Relaxed structures: InAs/Al0.625Ga0.375As0.25Sb0.75 on InP(001)

Each layer is strained to the substrate's lattice, and an alloy is one quasirandom cell.

A superlattice of the two layers (Al17As31Ga7In24Sb17), relaxed in r2SCAN:
96
Lattice="8.3226 0 0 0 8.3226 0 0 0 37.3729" pbc="T T T"
In 0.032 4.163 0.647
In 0 8.321 0.682
In 4.134 4.163 0.846
In 4.172 8.321 0.874
As 6.298 4.161 2.302
As 2.031 8.321 2.35
As 2.024 4.161 2.357
As 6.302 8.321 2.356
In 2.054 2.077 3.935
In 6.275 2.095 3.917
In 2.054 6.244 3.936
In 6.275 6.226 3.919
As 4.168 2.082 5.479
As 8.321 2.083 5.54
As 4.168 6.238 5.48
As 8.321 6.238 5.541
In 0 -0.001 7.113
In 0.002 4.16 7.117
In 4.163 4.16 7.075
In 4.165 8.322 7.071
As 2.094 4.16 8.678
As 6.233 4.16 8.677
As 2.093 8.322 8.678
As 6.233 8.322 8.677
In 2.084 2.082 10.264
In 6.24 2.08 10.259
In 2.084 6.238 10.264
In 6.24 6.241 10.259
As 4.166 2.083 11.844
As 8.32 2.084 11.845
As 4.166 6.236 11.845
As 8.32 6.236 11.845
In 4.179 4.16 13.432
In 8.306 4.16 13.443
In 0.001 8.321 13.426
In 4.16 8.321 13.417
As 2.088 4.159 14.994
As 2.087 8.321 15.001
As 6.235 8.321 15
As 6.234 4.159 15.054
In 2.092 2.086 16.575
In 6.229 2.051 16.614
In 2.092 6.234 16.574
In 6.229 6.268 16.614
As 0.018 2.064 18.17
As 4.14 2.058 18.225
As 0.018 6.256 18.168
As 4.14 6.261 18.223
Al 4.163 4.16 19.536
Ga 8.316 4.161 19.492
Al 0.093 8.32 19.539
Al 4.056 8.32 19.618
Sb 2.043 4.162 21.085
Sb 6.276 4.162 21.125
As 2.034 8.32 21.068
Sb 6.276 8.32 21.07
Al 1.974 1.975 22.562
Al 1.974 6.346 22.569
Al 6.367 2.047 22.695
Al 6.367 6.273 22.702
As 0.052 2.04 24.117
Sb 4.13 2.039 24.097
As 0.051 6.279 24.125
Sb 4.13 6.282 24.109
Ga 0.035 4.154 25.474
Ga 0.073 0.004 25.581
Ga 4.15 4.155 25.609
Al 4.044 0.007 25.746
As 2.026 0.009 27.135
Sb 6.27 0.003 27.144
Sb 2.057 4.162 27.131
Sb 6.28 4.159 27.123
Ga 2.052 1.995 28.611
Al 2.056 6.355 28.607
Ga 6.257 2.072 28.723
Al 6.258 6.253 28.738
Sb 4.116 2.041 30.247
Sb 0.034 2.042 30.264
Sb 0.042 6.282 30.283
Sb 4.112 6.289 30.268
Ga 0.038 4.156 31.778
Al 4.131 4.159 31.814
Al 0.099 0.005 31.926
Al 4.046 0.008 31.951
As 2.047 0.004 33.434
Sb 6.258 0.005 33.419
Sb 2.052 4.158 33.422
Sb 6.279 4.159 33.361
Al 1.983 1.981 34.925
Al 1.983 6.342 34.919
Al 6.355 2.094 35.002
Al 6.354 6.232 34.995
As 0.028 2.063 36.42
Sb 4.148 2.067 36.433
As 0.028 6.26 36.414
Sb 4.148 6.255 36.428
